Relaxed structures from a DFT study of the hcp Ru(0001) / about 10 Å of melt-quenched W2B / hcp Ru(0001) junction

They can include metastable forms and reference structures, such as a clean host or a free molecule. Learned potentials proposed many of the starting structures, and made any amorphous part.

One of the parted halves (B19Ru72W38), relaxed in r2SCAN with the first 24 atoms held:
129
Lattice="9.3677 0 0 -4.6838 8.1127 0 0 0 42" pbc="T T F"
Ru 3.123 0 6.5
Ru 7.806 0 6.5
Ru 0.781 1.352 6.5
Ru 5.464 1.352 6.5
Ru -1.561 2.704 6.5
Ru 3.123 2.704 6.5
Ru 0.781 4.056 6.5
Ru 5.464 4.056 6.5
Ru -1.561 5.408 6.5
Ru 3.123 5.408 6.5
Ru -3.903 6.761 6.5
Ru 0.781 6.761 6.5
Ru 0 0 8.631
Ru 4.684 0 8.631
Ru 2.342 1.352 8.631
Ru 7.026 1.352 8.631
Ru 0 2.704 8.631
Ru 4.684 2.704 8.631
Ru -2.342 4.056 8.631
Ru 2.342 4.056 8.631
Ru 0 5.408 8.631
Ru 4.684 5.408 8.631
Ru -2.342 6.761 8.631
Ru 2.342 6.761 8.631
Ru 5.462 4.045 10.747
Ru 0.777 4.054 10.743
Ru 3.127 5.418 10.744
Ru 0.773 6.77 10.741
Ru 3.115 0.008 10.759
Ru 7.812 0.006 10.766
Ru 0.789 1.338 10.762
Ru 5.457 1.352 10.75
Ru 3.124 2.687 10.763
Ru 7.799 2.701 10.752
Ru -1.58 5.408 10.756
Ru -3.903 6.773 10.759
Ru -0.005 2.676 12.848
Ru 2.368 4.056 12.821
Ru -0.015 5.437 12.828
Ru 0 0.012 12.913
Ru 7.025 1.358 12.886
Ru 4.674 2.686 12.949
Ru 7.019 4.041 12.884
Ru 4.724 5.402 12.86
Ru -2.343 6.774 12.916
Ru 2.308 6.804 12.864
Ru -0.018 8.108 12.876
Ru 2.32 1.349 12.982
Ru 0.783 4.055 14.841
Ru 3.146 5.474 14.872
Ru 5.482 1.28 15.038
Ru 5.479 4.033 15.037
Ru -1.547 5.342 15.004
Ru 7.802 0.014 15.09
Ru -1.539 2.686 15.05
Ru 3.077 2.727 15.111
Ru 0.722 6.745 15.064
Ru 5.424 6.752 15.06
Ru -1.531 8.104 15.117
Ru 0.727 1.37 15.161
B 2.323 4.492 16.445
B 1.34 3.115 16.726
B 7.239 1.353 16.751
W -2.387 6.548 17.099
W 4.784 2.428 17.182
W 0.088 4.993 17.166
W 4.495 5.154 17.215
W 2.229 6.714 17.199
W 2.344 1.215 17.27
W 7.049 3.74 17.342
W 4.541 7.917 17.511
W -0.121 7.709 17.875
W -0.15 2.343 18.168
W 2.447 3.969 18.616
B 5.62 6.142 18.867
W 6.716 1.221 18.988
B 1.033 5.888 19.015
W -1.51 5.535 19.516
W 1.789 0.022 19.64
W 3.939 1.648 19.578
B 7.456 3.288 19.597
B 8.871 0.481 19.67
W 5.295 3.999 19.659
W 3.291 6.438 19.826
B 1.965 2.59 20.299
B 5.767 6.007 20.638
W 0.346 7.215 20.664
W -0.218 2.456 20.785
B 3.475 3.483 20.814
B 7.607 0.56 20.933
B -0.398 5.093 21.405
W 5.766 1.812 21.615
W 1.76 4.464 21.764
W -4.51 7.88 21.836
W -2.381 4.25 21.961
W 2.788 1.411 22.058
W -2.076 6.9 22.16
W 4.449 5.187 22.389
W 2.236 7.181 22.445
B -0.251 3.746 22.638
B -0.042 8.11 22.763
W 7.957 1.663 23.053
B 4.538 1.594 23.453
W -0.072 5.904 23.513
B 1.051 3.729 23.772
W 0.979 1.205 24.147
W 3.179 3.03 24.403
W 5.859 3.14 24.451
W 4.054 7.302 24.53
W 2.237 5.503 24.638
W -2.847 5.876 24.628
W 3.332 0.084 24.705
W 6.058 0.312 24.677
B 4.438 4.939 24.706
W -0.971 3.657 24.824
B 8.174 1.343 25.231
B 1.181 3.299 25.479
Ru -0.109 6.057 26.198
Ru 2.316 1.742 26.543
Ru 4.584 3.167 26.607
Ru 4.686 5.875 26.615
Ru 0.006 0.459 26.691
Ru 6.892 1.854 26.703
Ru -2.41 4.509 26.731
Ru 2.325 7.18 26.674
Ru -2.418 7.206 26.831
Ru 4.653 0.502 26.864
Ru 2.292 4.459 26.857
Ru -0.03 3.191 27.072

One of the parted halves (B19Ru72W38, net moment 1.6 μB), relaxed in r2SCAN with the first 24 atoms held:
129
Lattice="9.3677 0 0 -4.6838 8.1127 0 0 0 42" pbc="T T F"
Ru 3.123 0 6.5
Ru 7.806 0 6.5
Ru 0.781 1.352 6.5
Ru 5.464 1.352 6.5
Ru -1.561 2.704 6.5
Ru 3.123 2.704 6.5
Ru 0.781 4.056 6.5
Ru 5.464 4.056 6.5
Ru -1.561 5.408 6.5
Ru 3.123 5.408 6.5
Ru -3.903 6.761 6.5
Ru 0.781 6.761 6.5
Ru 0 0 8.631
Ru 4.684 0 8.631
Ru 2.342 1.352 8.631
Ru 7.026 1.352 8.631
Ru 0 2.704 8.631
Ru 4.684 2.704 8.631
Ru -2.342 4.056 8.631
Ru 2.342 4.056 8.631
Ru 0 5.408 8.631
Ru 4.684 5.408 8.631
Ru -2.342 6.761 8.631
Ru 2.342 6.761 8.631
Ru 5.462 4.045 10.747
Ru 0.777 4.054 10.742
Ru 3.127 5.418 10.744
Ru 0.773 6.77 10.741
Ru 3.115 0.008 10.759
Ru 7.812 0.006 10.766
Ru 0.789 1.338 10.762
Ru 5.457 1.352 10.75
Ru 3.124 2.687 10.763
Ru 7.799 2.701 10.752
Ru -1.58 5.408 10.756
Ru -3.903 6.773 10.759
Ru -0.005 2.676 12.848
Ru 2.367 4.055 12.821
Ru -0.015 5.437 12.828
Ru 0.001 0.012 12.913
Ru 7.025 1.358 12.886
Ru 4.674 2.685 12.949
Ru 7.019 4.041 12.884
Ru 4.724 5.402 12.86
Ru -2.343 6.774 12.915
Ru 2.308 6.803 12.864
Ru -0.017 8.108 12.876
Ru 2.32 1.349 12.98
Ru 0.784 4.055 14.842
Ru 3.146 5.473 14.872
Ru 5.482 1.279 15.039
Ru -1.539 2.686 15.049
Ru 5.479 4.033 15.037
Ru -1.547 5.342 15.004
Ru 7.802 0.013 15.089
Ru 3.077 2.727 15.109
Ru 0.722 6.745 15.065
Ru 5.425 6.751 15.061
Ru -1.531 8.104 15.115
Ru 0.727 1.369 15.161
B 2.326 4.492 16.447
B 1.342 3.116 16.728
B 7.241 1.353 16.751
W -2.384 6.55 17.098
W 4.783 2.431 17.183
W 0.09 4.996 17.166
W 4.497 5.156 17.215
W 2.231 6.715 17.199
W 2.345 1.216 17.269
W 7.049 3.743 17.341
W 4.544 7.918 17.509
W -0.117 7.714 17.871
W -0.154 2.345 18.16
W 2.447 3.97 18.62
B 5.624 6.144 18.867
W 6.719 1.222 18.987
B 1.033 5.891 19.015
W -1.507 5.539 19.515
W 1.797 0.023 19.639
W 3.943 1.651 19.579
B 7.46 3.291 19.594
B 8.878 0.486 19.667
W 5.3 4.002 19.658
W 3.295 6.441 19.825
B 1.977 2.594 20.308
B 5.771 6.011 20.637
W 0.346 7.217 20.663
W -0.209 2.463 20.779
B 3.483 3.487 20.817
B 7.615 0.566 20.93
B -0.391 5.093 21.402
W 5.771 1.815 21.616
W 1.768 4.468 21.763
W -4.504 7.886 21.832
W -2.374 4.253 21.96
W 2.794 1.412 22.062
W -2.073 6.901 22.163
W 4.458 5.191 22.388
W 2.243 7.186 22.44
B -0.242 3.747 22.638
B 4.648 0 22.763
W 7.964 1.665 23.048
B 4.545 1.595 23.455
W -0.065 5.906 23.509
B 1.059 3.733 23.774
W 0.986 1.211 24.149
W 3.186 3.034 24.405
W 5.865 3.141 24.452
W 4.065 7.305 24.528
W 2.248 5.51 24.632
W -2.833 5.876 24.633
W 3.342 0.086 24.707
W 6.068 0.313 24.674
B 4.448 4.944 24.702
W -0.966 3.656 24.822
B 8.184 1.346 25.226
B 1.188 3.306 25.484
Ru -0.102 6.05 26.19
Ru 2.326 1.742 26.544
Ru 4.59 3.165 26.613
Ru 4.694 5.877 26.612
Ru 0.003 0.462 26.699
Ru 6.903 1.857 26.701
Ru -2.403 4.509 26.733
Ru 2.329 7.18 26.673
Ru -2.412 7.21 26.84
Ru 4.662 0.508 26.861
Ru 2.311 4.459 26.853
Ru -0.025 3.189 27.086

One of the parted halves (Ru48), relaxed in r2SCAN with the first 24 atoms held:
48
Lattice="9.3677 0 0 -4.6838 8.1127 0 0 0 42" pbc="T T F"
Ru 3.154 0.484 33.245
Ru 7.838 0.484 33.245
Ru 0.812 1.836 33.245
Ru 5.496 1.836 33.245
Ru -1.529 3.188 33.245
Ru 3.154 3.188 33.245
Ru 0.812 4.54 33.245
Ru 5.496 4.54 33.245
Ru -1.529 5.893 33.245
Ru 3.154 5.893 33.245
Ru -3.871 7.245 33.245
Ru 0.812 7.245 33.245
Ru 0.032 0.484 35.376
Ru 4.716 0.484 35.376
Ru 2.374 1.836 35.376
Ru 7.058 1.836 35.376
Ru 0.032 3.188 35.376
Ru 4.716 3.188 35.376
Ru -2.31 4.54 35.376
Ru 2.374 4.54 35.376
Ru 0.032 5.893 35.376
Ru 4.716 5.893 35.376
Ru -2.31 7.245 35.376
Ru 2.374 7.245 35.376
Ru 3.158 0.484 29.063
Ru 7.841 0.484 29.063
Ru 0.817 1.836 29.063
Ru 5.5 1.837 29.063
Ru -1.525 3.188 29.063
Ru 3.158 3.189 29.063
Ru 0.816 4.541 29.063
Ru 5.5 4.54 29.063
Ru -1.526 5.893 29.063
Ru 3.158 5.893 29.063
Ru -3.868 7.245 29.063
Ru 0.817 7.244 29.063
Ru 0.034 0.484 31.113
Ru 4.718 0.484 31.113
Ru 2.376 1.836 31.113
Ru 7.06 1.836 31.113
Ru 0.035 3.188 31.113
Ru 4.718 3.188 31.113
Ru -2.307 4.54 31.113
Ru 2.376 4.541 31.113
Ru 0.034 5.893 31.113
Ru 4.718 5.892 31.113
Ru -2.308 7.245 31.113
Ru 2.376 7.245 31.113
